Relaxed structures: Pm-3m Ti3AlN(110) on I4/mcm Ir3Si(110)

4 cells of Ti3AlN(110) on 3 of Ir3Si(110), with [001] along [001]; the film is strained by −3.1% and −4.6% in the plane and +4.0% along its normal. The learned potential PET-MAD placed the film on the substrate, for up to three pairs of terminations. DFT then relaxed up to 6 Å on each side of the interface, with the rest of the substrate held and the rest of the film rigid, and the same atoms of each slab alone.

The interface (16 Al, 72 Ir, 16 N, 24 Si and 48 Ti atoms), relaxed in r2SCAN+rVV10:
176
Lattice="-5.8343 5.4175 0 -4.6287 -10.835 0 0 0 40.32" pbc="T T F"
Ir -7.233 -7.797 7.396
Ir -5.342 -5.754 7.396
Ir -7.635 -2.379 7.396
Ir -2.202 -2.379 7.396
Ir -5.744 -0.336 7.396
Ir -0.311 -0.336 7.396
Si -4.892 -8.07 7.535
Si -7.681 -5.484 7.541
Si -5.294 -2.652 7.535
Si -8.083 -0.066 7.541
Si -2.65 -0.066 7.541
Si -5.696 2.765 7.535
Ir -9.204 -4.067 8.676
Ir -3.771 -4.067 8.676
Ir -4.173 1.351 8.676
Ir -3.575 -6.777 9.239
Ir -6.488 -4.063 9.243
Ir -3.977 -1.359 9.239
Ir -6.89 1.355 9.243
Ir -1.458 1.355 9.243
Ir -4.379 4.058 9.239
Ir -6.29 -6.773 9.703
Ir -6.692 -1.355 9.703
Ir -1.26 -1.355 9.703
Si -4.813 -8.143 11.116
Si -7.761 -5.404 11.115
Si -2.329 -5.404 11.115
Ir -10.144 -5.078 11.069
Ir -4.712 -5.078 11.069
Ir -8.264 -3.05 11.071
Ir -2.832 -3.05 11.071
Si -5.215 -2.725 11.116
Si -2.731 0.014 11.115
Ir -5.113 0.339 11.069
Ir -3.234 2.368 11.071
Si -5.617 2.692 11.116
Ir -6.288 -6.772 12.439
Ir -6.69 -1.354 12.439
Ir -1.258 -1.354 12.439
Ir -3.572 -6.772 12.924
Ir -6.489 -4.063 12.924
Ir -3.974 -1.354 12.924
Ir -6.891 1.354 12.924
Ir -1.459 1.354 12.924
Ir -4.376 4.063 12.924
Ir -9.205 -4.063 13.41
Ir -3.773 -4.063 13.41
Ir -4.175 1.354 13.41
Si -4.83 -8.126 14.773
Ir -7.215 -7.77 14.773
Ir -5.361 -5.773 14.773
Si -7.747 -5.417 14.773
Si -2.314 -5.417 14.773
Si -5.232 -2.709 14.773
Ir -7.617 -2.353 14.773
Ir -2.185 -2.353 14.773
Ir -5.763 -0.356 14.773
Ir -0.331 -0.356 14.773
Si -2.716 0 14.773
Si -5.633 2.709 14.773
Ir -3.791 -4.051 16.166
Ir -9.209 -4.047 16.154
Ir -4.193 1.364 16.158
Ir -8.99 -6.763 16.603
Ir -3.542 -6.739 16.65
Ir -6.505 -4.067 16.601
Ir -3.973 -1.335 16.61
Ir -1.483 1.331 16.604
Ir -6.923 1.342 16.659
Ir -6.289 -6.76 17.098
Ir -1.275 -1.362 17.096
Ir -6.645 -1.403 17.175
Si -4.756 -8.22 18.145
Si -2.362 -5.378 18.314
Si -2.755 0.045 18.345
Si -5.588 2.733 18.333
Si -7.675 -5.438 18.446
Ir -10.093 -5.137 18.47
Ir -4.789 -5.045 18.509
Ir -8.199 -3.124 18.548
Ir -2.945 -3.013 18.518
Ir -5.107 0.372 18.499
Ir -3.192 2.416 18.493
Si -5.332 -2.645 18.756
Ir -1.387 -1.251 19.9
Ir -5.952 -9.349 20.113
Ir -6.935 -1.163 20.068
Ir -3.919 -7.125 20.189
Ir -6.43 -6.616 20.236
Ir -6.771 1.52 20.184
Ir -4.444 4.007 20.2
Ir -4.101 -1.192 20.406
Ir -6.492 -3.983 20.506
Ti -3.55 -4.672 20.705
Ir -9.192 -4.241 21.019
Ir -3.989 1.379 21.02
Ir -2.568 -2.665 21.835
Ti -5.299 -2.61 22.027
Ti -8.327 -1.893 22.115
Ti -2.064 -0.069 22.056
Ti -5.609 2.995 22.075
Ti -5.071 -8.465 22.225
Ti -7.758 -5.83 22.158
Ti -6.981 0.51 22.432
Ti -5.166 -5.908 22.983
Ti -4.509 0.454 23.333
Al -2.854 2.524 23.308
N -3.924 -7.519 23.628
Al -10.22 -5.532 23.706
N -6.774 -4.957 23.72
N -5.953 1.797 23.744
Al -3.437 -4.072 23.769
N -3.03 -0.745 23.777
Ti -8.302 -3.684 23.988
Ti -1.586 -2.172 24.094
Al -6.478 -1.542 24.131
Ti -5.049 -8.304 25.174
Ti -3.067 -6.416 25.157
Ti -7.513 -6.148 25.186
Ti -5.713 -3.979 25.183
Ti -2.229 0.55 25.156
Ti -4.801 2.781 25.177
Ti -4.059 -1.638 25.282
Ti -6.728 0.83 25.368
Ti -10.125 -5.476 26.427
N -5.747 -9.552 26.716
N -8.696 -6.863 26.713
Ti -3.384 -4.066 26.682
Al -8.29 -3.504 26.724
N -4.93 -2.821 26.73
N -7.875 -0.119 26.75
Al -1.532 -2.084 26.786
Al -5.318 -6.166 26.854
Ti -6.432 -1.512 26.853
Al -4.473 0.571 26.851
Ti -7.223 -8.214 27.013
Ti -4.831 -8.563 28.273
Ti -2.944 -6.531 28.268
Ti -7.748 -5.855 28.273
Ti -5.861 -3.822 28.268
Ti -3.975 -1.792 28.273
Ti -2.088 0.241 28.268
Ti -6.892 0.917 28.273
Ti -5.005 2.95 28.268
Ti -5.347 -6.192 29.704
Ti -8.264 -3.483 29.704
Ti -1.574 -2.129 29.704
Ti -4.491 0.58 29.704
Al -7.231 -8.223 29.768
N -3.885 -7.544 29.788
Al -10.148 -5.514 29.768
N -6.803 -4.835 29.788
Al -3.458 -4.16 29.768
Al -6.375 -1.451 29.768
N -3.03 -0.772 29.788
N -5.947 1.937 29.788
Ti -4.821 -8.552 31.329
Ti -2.953 -6.544 31.331
Ti -7.738 -5.843 31.329
Ti -5.87 -3.835 31.331
Ti -3.965 -1.78 31.329
Ti -2.097 0.228 31.331
Ti -6.882 0.929 31.329
Ti -5.014 2.937 31.331
Al -5.346 -6.192 32.569
Al -8.263 -3.484 32.569
Al -1.573 -2.129 32.569
Al -4.49 0.579 32.569
N -5.768 -9.58 32.75
N -8.685 -6.871 32.75
N -4.913 -2.808 32.75
N -7.83 -0.099 32.75
Ti -7.232 -8.227 33.009
Ti -10.149 -5.518 33.009
Ti -3.459 -4.164 33.009
Ti -6.376 -1.455 33.009

The strained slab of Pm-3m Ti3AlN(110) alone (16 Al, 16 N and 48 Ti atoms), relaxed in r2SCAN+rVV10:
80
Lattice="-5.8343 5.4175 0 -4.6287 -10.835 0 0 0 24" pbc="T T F"
Ti -6.349 -3.569 6.54
Ti -4.421 -8.79 6.563
Ti -8.047 -5.449 6.578
Ti -8.532 -1.519 6.553
Ti -4.12 -1.726 6.726
Ti -1.9 0.11 6.67
Ti -6.839 0.822 6.714
Ti -5.209 3.159 6.657
Al -7.236 -8.181 7.733
Ti -5.345 -6.151 7.66
Al -3.464 -4.137 7.903
N -3.907 -7.517 8.046
N -6.805 -4.81 8.045
N -3.029 -0.737 8.079
Ti -4.496 0.613 8.145
N -5.948 1.978 8.089
Al -10.156 -5.48 8.244
Al -6.394 -1.434 8.215
Ti -1.584 -2.102 8.273
Ti -8.284 -3.467 8.516
Ti -5.048 -8.344 9.553
Ti -3.116 -6.342 9.561
Ti -7.552 -6.006 9.558
Ti -5.691 -3.942 9.558
Ti -3.962 -1.739 9.643
Ti -2.161 0.358 9.615
Ti -6.883 0.972 9.645
Ti -4.915 2.927 9.614
Ti -10.115 -5.438 11.012
N -5.761 -9.521 11.106
N -8.674 -6.814 11.108
N -4.935 -2.791 11.108
Al -1.55 -2.066 11.121
Ti -6.428 -1.47 11.053
N -7.855 -0.081 11.11
Al -4.511 0.599 11.129
Al -5.343 -6.15 11.194
Ti -3.429 -4.091 11.225
Al -8.27 -3.453 11.179
Ti -7.248 -8.2 11.301
Ti -2.95 -6.497 12.646
Ti -5.867 -3.789 12.646
Ti -2.094 0.274 12.646
Ti -5.011 2.983 12.646
Ti -4.837 -8.53 12.651
Ti -7.754 -5.821 12.651
Ti -3.981 -1.758 12.651
Ti -6.898 0.95 12.651
Al -7.237 -8.19 14.146
Ti -5.353 -6.158 14.082
Al -10.154 -5.481 14.146
Al -3.464 -4.127 14.146
Ti -8.27 -3.45 14.082
Ti -1.58 -2.095 14.082
Al -6.381 -1.418 14.146
Ti -4.497 0.613 14.082
N -3.891 -7.511 14.166
N -6.809 -4.802 14.166
N -3.036 -0.739 14.166
N -5.953 1.97 14.166
Ti -4.827 -8.518 15.707
Ti -2.959 -6.511 15.709
Ti -7.744 -5.81 15.707
Ti -5.876 -3.802 15.709
Ti -3.971 -1.746 15.707
Ti -2.103 0.261 15.709
Ti -6.888 0.962 15.707
Ti -5.02 2.97 15.709
Al -5.352 -6.159 16.947
Al -8.269 -3.451 16.947
Al -1.579 -2.096 16.947
Al -4.496 0.613 16.947
N -5.774 -9.547 17.128
N -8.691 -6.838 17.128
N -4.919 -2.775 17.128
N -7.836 -0.066 17.128
Ti -7.238 -8.194 17.387
Ti -10.155 -5.485 17.387
Ti -3.465 -4.131 17.387
Ti -6.382 -1.422 17.387

The interface (16 Al, 72 Ir, 16 N, 24 Si and 48 Ti atoms), relaxed in r2SCAN+rVV10:
176
Lattice="-5.8343 5.4175 0 -4.6287 -10.835 0 0 0 40.32" pbc="T T F"
Ir -6.488 -4.063 7.023
Ir -6.89 1.354 7.023
Ir -1.458 1.354 7.023
Ir -9.207 -4.067 7.288
Ir -3.775 -4.067 7.288
Ir -4.176 1.351 7.288
Si -4.829 -8.079 8.566
Ir -7.23 -7.776 8.579
Ir -5.348 -5.769 8.579
Si -7.747 -5.465 8.565
Si -5.231 -2.661 8.566
Ir -7.631 -2.359 8.579
Ir -2.199 -2.359 8.579
Ir -5.75 -0.352 8.579
Ir -0.318 -0.352 8.579
Si -8.149 -0.048 8.565
Si -2.716 -0.048 8.565
Si -5.633 2.756 8.566
Ir -9.204 -4.065 9.958
Ir -3.771 -4.065 9.958
Ir -4.173 1.352 9.958
Ir -3.575 -6.773 10.373
Ir -3.977 -1.355 10.373
Ir -4.379 4.062 10.373
Ir -6.087 -9.478 10.471
Ir -6.489 -4.061 10.471
Ir -6.891 1.357 10.471
Ir -6.291 -6.772 10.912
Ir -6.693 -1.354 10.912
Ir -1.26 -1.354 10.912
Si -4.83 -8.126 12.269
Si -7.747 -5.417 12.269
Si -2.314 -5.417 12.269
Ir -10.133 -5.062 12.269
Ir -4.7 -5.062 12.269
Ir -8.278 -3.065 12.269
Ir -2.846 -3.065 12.269
Si -5.232 -2.709 12.269
Si -2.716 0 12.269
Ir -5.102 0.356 12.269
Ir -3.248 2.353 12.269
Si -5.633 2.709 12.269
Ir -6.288 -6.772 13.631
Ir -6.69 -1.354 13.631
Ir -1.258 -1.354 13.631
Ir -3.572 -6.772 14.117
Ir -6.489 -4.063 14.117
Ir -3.974 -1.354 14.117
Ir -6.891 1.354 14.117
Ir -1.459 1.354 14.117
Ir -4.376 4.063 14.117
Ir -9.205 -4.063 14.602
Ir -3.773 -4.063 14.602
Ir -4.175 1.354 14.602
Si -4.842 -8.152 15.935
Si -7.754 -5.425 15.917
Si -2.327 -5.418 15.929
Si -5.242 -2.702 15.897
Si -2.7 0.049 15.95
Si -5.627 2.7 15.941
Ir -7.218 -7.785 16.004
Ir -5.359 -5.799 15.981
Ir -7.629 -2.353 15.966
Ir -2.186 -2.345 15.976
Ir -0.319 -0.353 15.974
Ir -5.77 -0.341 15.988
Ir -3.803 -4.064 17.349
Ir -9.224 -4.062 17.369
Ir -4.192 1.372 17.413
Ir -6.54 -4.095 17.78
Ir -3.972 -1.328 17.819
Ir -8.992 -6.761 17.853
Ir -3.592 -6.807 17.851
Ir -6.938 1.365 17.877
Ir -1.46 1.351 17.881
Ir -1.279 -1.322 18.23
Ir -6.736 -1.32 18.273
Ir -6.302 -6.834 18.353
Si -5.202 -2.717 19.272
Si -5.624 2.724 19.41
Si -7.724 -5.409 19.548
Si -2.429 -5.449 19.49
Si -2.839 0.005 19.513
Si -4.735 -8.102 19.661
Ir -4.845 -5.049 19.69
Ir -10.108 -5.012 19.799
Ir -2.916 -3.133 19.834
Ir -8.221 -3.038 19.808
Ir -5.173 0.448 19.834
Ir -3.279 2.33 19.913
Ir -1.316 -1.347 20.862
Ir -6.549 -1.382 20.964
Ir -6.19 -6.843 21.092
Ti -1.487 1.24 21.624
Ti -4.71 3.858 21.63
Ti -5.384 -3.529 21.657
Ti -6.822 1.55 21.671
Ir -3.086 -5.281 21.798
Ir -8.02 -4.89 21.885
Ir -3.825 -1.364 21.95
Ti -4.193 1.261 22.514
Ti -8.045 -2.51 22.634
N -2.71 0.134 23.071
N -5.586 2.655 23.063
N -6.595 -3.98 23.192
Al -7.028 -7.494 23.305
N -3.58 -6.685 23.264
Ti -5.275 -5.614 23.269
Al -6.065 -0.662 23.253
Al -9.941 -4.784 23.398
Al -3.181 -3.352 23.357
Ti -1.312 -1.398 23.352
Ti -4.47 -7.861 24.639
Ti -6.42 1.618 24.644
Ti -2.567 -5.738 24.73
Ti -7.613 -4.93 24.698
Ti -5.647 -2.978 24.717
Ti -3.779 -0.852 24.683
Ti -1.863 1.053 24.711
Ti -4.675 3.639 24.696
Ti -6.864 -7.324 26.078
Ti -3.124 -3.313 26.149
N -5.472 -8.737 26.192
N -8.389 -6.049 26.2
Al -5.024 -5.339 26.194
N -4.59 -1.968 26.193
Al -1.27 -1.312 26.181
N -7.482 0.767 26.203
Ti -9.871 -4.71 26.268
Al -7.967 -2.645 26.269
Ti -6.06 -0.632 26.257
Al -4.162 1.422 26.29
Ti -4.504 -7.712 27.723
Ti -2.618 -5.68 27.722
Ti -7.421 -5.003 27.723
Ti -5.535 -2.971 27.722
Ti -3.648 -0.94 27.723
Ti -1.762 1.092 27.722
Ti -6.565 1.769 27.723
Ti -4.679 3.801 27.722
Al -6.945 -7.416 29.216
N -3.567 -6.699 29.229
Ti -5.054 -5.375 29.176
Al -9.862 -4.707 29.216
N -6.484 -3.99 29.229
Al -3.172 -3.352 29.216
Ti -7.972 -2.667 29.176
Ti -1.282 -1.312 29.176
Al -6.089 -0.644 29.216
N -2.711 0.073 29.229
Ti -4.199 1.397 29.176
N -5.628 2.782 29.229
Ti -4.606 -7.821 30.627
Ti -7.523 -5.113 30.627
Ti -3.75 -1.049 30.627
Ti -6.667 1.659 30.627
Ti -2.713 -5.781 30.859
Ti -5.63 -3.072 30.859
Ti -1.857 0.991 30.859
Ti -4.774 3.7 30.859
Al -5.132 -5.464 32.002
Al -8.049 -2.756 32.002
Al -1.359 -1.401 32.002
Al -4.276 1.308 32.002
Ti -7.011 -7.484 32.239
Ti -9.928 -4.775 32.239
Ti -3.238 -3.421 32.239
Ti -6.155 -0.712 32.239
N -5.5 -8.783 32.331
N -8.417 -6.074 32.331
N -4.644 -2.011 32.331
N -7.561 0.698 32.331
Ti -4.408 -7.612 33.349
Ti -7.325 -4.903 33.349
Ti -3.552 -0.84 33.349
Ti -6.469 1.869 33.349

The strained slab of Pm-3m Ti3AlN(110) alone (16 Al, 16 N and 48 Ti atoms), relaxed in r2SCAN+rVV10:
80
Lattice="-5.8343 5.4175 0 -4.6287 -10.835 0 0 0 25.6" pbc="T T F"
Ti -2.692 -5.632 7.12
Ti -5.607 -2.925 7.12
Ti -1.837 1.14 7.12
Ti -4.751 3.846 7.12
N -3.762 -6.789 8.165
N -6.679 -4.08 8.165
N -2.906 -0.017 8.166
N -5.823 2.692 8.166
Ti -5.257 -5.473 8.3
Ti -8.173 -2.762 8.293
Ti -1.485 -1.411 8.292
Ti -4.399 1.301 8.301
Al -7.153 -7.517 8.442
Al -10.071 -4.809 8.438
Al -3.381 -3.455 8.44
Al -6.297 -0.745 8.439
Ti -4.718 -7.828 9.659
Ti -7.641 -5.114 9.659
Ti -3.864 -1.054 9.659
Ti -6.783 1.656 9.659
Ti -2.847 -5.81 9.873
Ti -5.766 -3.1 9.873
Ti -1.99 0.96 9.873
Ti -4.912 3.674 9.873
N -5.585 -8.754 11.271
Ti -7.058 -7.417 11.32
N -8.502 -6.046 11.271
Al -5.186 -5.401 11.254
Ti -9.975 -4.709 11.323
Ti -3.286 -3.355 11.322
Al -8.103 -2.693 11.254
N -4.729 -1.983 11.271
Al -1.414 -1.339 11.254
Ti -6.202 -0.645 11.321
N -7.646 0.726 11.271
Al -4.33 1.371 11.254
Ti -4.629 -7.73 12.801
Ti -2.744 -5.698 12.801
Ti -7.547 -5.021 12.801
Ti -5.661 -2.989 12.801
Ti -3.774 -0.958 12.801
Ti -1.888 1.074 12.801
Ti -6.691 1.751 12.801
Ti -4.805 3.783 12.801
Al -7.07 -7.434 14.294
N -3.692 -6.717 14.307
Ti -5.18 -5.394 14.254
Al -9.987 -4.725 14.294
N -6.609 -4.008 14.307
Al -3.297 -3.371 14.294
Ti -8.097 -2.685 14.254
Ti -1.407 -1.33 14.254
Al -6.215 -0.662 14.294
N -2.836 0.055 14.307
Ti -4.324 1.378 14.254
N -5.753 2.763 14.307
Ti -4.731 -7.84 15.706
Ti -7.649 -5.131 15.706
Ti -3.876 -1.068 15.706
Ti -6.793 1.641 15.706
Ti -2.838 -5.799 15.937
Ti -5.755 -3.091 15.937
Ti -1.982 0.972 15.937
Ti -4.899 3.681 15.937
Al -5.258 -5.483 17.08
Al -8.175 -2.774 17.08
Al -1.485 -1.419 17.08
Al -4.402 1.289 17.08
Ti -7.136 -7.502 17.317
Ti -10.053 -4.793 17.317
Ti -3.363 -3.439 17.317
Ti -6.28 -0.73 17.317
N -5.625 -8.801 17.409
N -8.542 -6.092 17.409
N -4.77 -2.029 17.409
N -7.687 0.68 17.409
Ti -4.533 -7.63 18.427
Ti -7.45 -4.921 18.427
Ti -3.677 -0.858 18.427
Ti -6.594 1.851 18.427

The interface (16 Al, 72 Ir, 16 N, 24 Si and 48 Ti atoms), relaxed in r2SCAN+rVV10:
176
Lattice="-5.8343 5.4175 0 -4.6287 -10.835 0 0 0 40.32" pbc="T T F"
Ir -6.488 -4.063 7.047
Ir -6.89 1.354 7.047
Ir -1.458 1.354 7.047
Ir -9.207 -4.067 7.313
Ir -3.775 -4.067 7.313
Ir -4.176 1.351 7.313
Si -4.829 -8.079 8.59
Ir -7.23 -7.776 8.603
Ir -5.348 -5.769 8.604
Si -7.747 -5.465 8.589
Si -5.231 -2.661 8.59
Ir -7.631 -2.359 8.603
Ir -2.199 -2.359 8.603
Ir -5.75 -0.352 8.604
Ir -0.318 -0.352 8.604
Si -8.149 -0.048 8.589
Si -2.716 -0.048 8.589
Si -5.633 2.756 8.59
Ir -9.204 -4.065 9.982
Ir -3.771 -4.065 9.982
Ir -4.173 1.352 9.982
Ir -3.575 -6.773 10.397
Ir -3.977 -1.355 10.397
Ir -4.379 4.062 10.397
Ir -6.087 -9.478 10.495
Ir -6.489 -4.061 10.495
Ir -6.891 1.357 10.495
Ir -6.291 -6.772 10.936
Ir -6.693 -1.354 10.936
Ir -1.26 -1.354 10.936
Si -4.83 -8.126 12.293
Si -7.747 -5.417 12.293
Si -2.314 -5.417 12.293
Ir -10.133 -5.062 12.293
Ir -4.7 -5.062 12.293
Ir -8.278 -3.065 12.293
Ir -2.846 -3.065 12.293
Si -5.232 -2.709 12.293
Si -2.716 0 12.293
Ir -5.102 0.356 12.293
Ir -3.248 2.353 12.293
Si -5.633 2.709 12.293
Ir -6.288 -6.772 13.655
Ir -6.69 -1.354 13.655
Ir -1.258 -1.354 13.655
Ir -3.572 -6.772 14.141
Ir -6.489 -4.063 14.141
Ir -3.974 -1.354 14.141
Ir -6.891 1.354 14.141
Ir -1.459 1.354 14.141
Ir -4.376 4.063 14.141
Ir -9.205 -4.063 14.627
Ir -3.773 -4.063 14.627
Ir -4.175 1.354 14.627
Si -7.786 -5.458 15.925
Si -5.216 -2.702 15.911
Si -4.812 -8.081 15.993
Ir -7.197 -7.789 16.019
Ir -5.402 -5.738 15.981
Ir -7.592 -2.372 16.005
Ir -2.23 -2.316 15.992
Ir -5.734 -0.377 16.019
Ir -0.316 -0.379 16
Si -8.119 -0.015 16.011
Si -2.685 0.055 15.967
Si -5.68 2.66 15.989
Ir -3.783 -4.046 17.347
Ir -9.209 -4.078 17.353
Ir -4.173 1.347 17.391
Ir -3.58 -6.763 17.724
Ir -6.484 -4.062 17.844
Ir -6.888 1.348 17.769
Ir -3.982 -1.308 17.943
Ir -1.486 1.353 17.885
Ir -4.373 4.022 17.851
Ir -1.259 -1.386 18.309
Ir -6.246 -6.768 18.381
Ir -6.757 -1.361 18.43
Si -7.943 -5.172 19.31
Si -4.946 -2.988 19.313
Si -2.86 0.065 19.615
Ir -10.229 -5.077 19.694
Ir -2.635 -3.192 19.734
Ir -4.412 -5.265 19.763
Ir -8.674 -2.915 19.756
Si -5.564 2.907 19.786
Ir -5.328 0.542 19.858
Ir -3.203 2.373 19.86
Si -5.256 -8.226 19.979
Si -7.801 -0.023 20.029
Ir -6.54 -6.134 20.946
Ir -6.43 -2.302 20.95
Ir -1.363 -1.245 21.032
Ir -4.003 -1.415 21.259
Ir -9.027 -6.734 21.768
Ir -3.007 -6.668 21.864
Ti -7.702 -3.97 22.039
Ti -4.441 -9.822 22.129
Ti -4.549 1.427 22.182
Ti -2.475 -3.651 22.303
Ti -6.624 -7.872 22.599
Ti -6.325 -0.576 22.577
Ti -4.956 -5.483 22.659
Ti -6.463 3.854 23.18
Al -5.447 -3.029 23.527
Ti -3.491 -1.118 23.531
N -8.786 -4.037 23.873
Ti -7.488 -5.591 24.032
N -4.974 0.19 23.97
Ti -4.13 -7.872 24.132
N -5.777 -6.684 24.068
N -2.107 -2.563 24.087
Al -2.542 -5.784 24.189
Al -1.607 0.817 24.184
Al -4.323 3.178 24.247
Ti -6.448 1.477 24.509
Ti -3.398 -3.399 25.446
Ti -7.589 -3.088 25.43
Ti -9.773 -4.91 25.521
Ti -5.704 -1.099 25.497
Ti -5.095 -5.463 25.584
Ti -3.857 0.923 25.586
Ti -6.633 -7.738 25.661
Ti -1.415 -1.466 25.734
Ti -8.314 -0.511 26.817
Ti -4.618 3.418 26.901
Al -4.305 -7.993 27.046
N -6.891 -1.9 27.005
Al -7.366 -5.328 27.057
N -3.962 -4.588 27.059
Al -6.455 1.447 27.145
N -3.117 2.125 27.093
N -6.002 4.843 27.062
Al -3.572 -1.244 27.23
Ti -5.485 -3.291 27.327
Ti -1.596 0.83 27.261
Ti -6.793 -7.675 28.601
Ti -4.906 -5.642 28.596
Ti -9.71 -4.966 28.601
Ti -3.02 -3.612 28.601
Ti -7.823 -2.933 28.596
Ti -1.133 -1.579 28.596
Ti -5.937 -0.903 28.601
Ti -4.05 1.13 28.596
Ti -4.392 -8.012 30.031
Ti -7.309 -5.303 30.031
Ti -3.536 -1.24 30.031
Ti -6.453 1.469 30.031
N -5.847 -6.655 30.115
N -8.765 -3.947 30.115
Al -5.42 -3.272 30.096
N -2.074 -2.592 30.115
Al -8.337 -0.563 30.096
N -4.992 0.117 30.115
Al -1.647 0.791 30.096
Al -4.564 3.5 30.096
Ti -6.783 -7.663 31.657
Ti -4.915 -5.656 31.659
Ti -9.7 -4.954 31.657
Ti -3.01 -3.6 31.657
Ti -7.832 -2.947 31.659
Ti -1.142 -1.592 31.659
Ti -5.927 -0.891 31.657
Ti -4.059 1.116 31.659
Al -4.391 -8.013 32.897
Al -7.308 -5.304 32.897
Al -3.535 -1.241 32.897
Al -6.452 1.468 32.897
N -3.957 -4.629 33.078
N -6.875 -1.92 33.078
N -3.102 2.143 33.078
N -6.019 4.852 33.078
Ti -5.421 -3.276 33.337
Ti -8.338 -0.567 33.337
Ti -1.648 0.787 33.337
Ti -4.565 3.496 33.337
